Relaxed crystal structures

MoPO4 (Pnma), relaxed in r2SCAN+U:
{"group": "Pnma", "cell": {"a": 8.957, "b": 6.72, "c": 4.804}, "sites": [["Mo", "4a", 0, 0, 0], ["P", "4c", 0.1771, 0.25, 0.4893], ["O", "4c", 0.119, 0.25, 0.7978], ["O", "4c", 0.3522, 0.25, 0.4732], ["O", "8d", 0.1266, 0.0591, 0.3527]]}

MoPO4 (P4122), relaxed in r2SCAN+U:
{"group": "P4_122", "cell": {"a": 5.766, "c": 8.23}, "sites": [["Mo", "4a", 0, 0.2684, 0], ["P", "4c", 0.2468, 0.2468, 0.375], ["O", "8d", 0.0277, 0.2355, 0.2598], ["O", "8d", 0.4651, 0.2356, 0.2737]]}

BaMoO3 (P21/m), relaxed in r2SCAN+U:
{"group": "P2_1/m", "cell": {"a": 5.821, "b": 14.278, "c": 5.837, "beta": 119.27}, "sites": [["Ba", "2e", 0.0038, 0.25, 0.9841], ["Ba", "4f", 0.336, 0.097, 0.6609], ["Mo", "2a", 0, 0, 0], ["Mo", "4f", 0.3322, 0.6552, 0.6786], ["O", "2e", 0.5117, 0.25, 0.0067], ["O", "2e", 0.5238, 0.25, 0.4834], ["O", "2e", 0.9757, 0.25, 0.4751], ["O", "4f", 0.1572, 0.5799, 0.3263], ["O", "4f", 0.1627, 0.5805, 0.8389], ["O", "4f", 0.3408, 0.0816, 0.169]]}
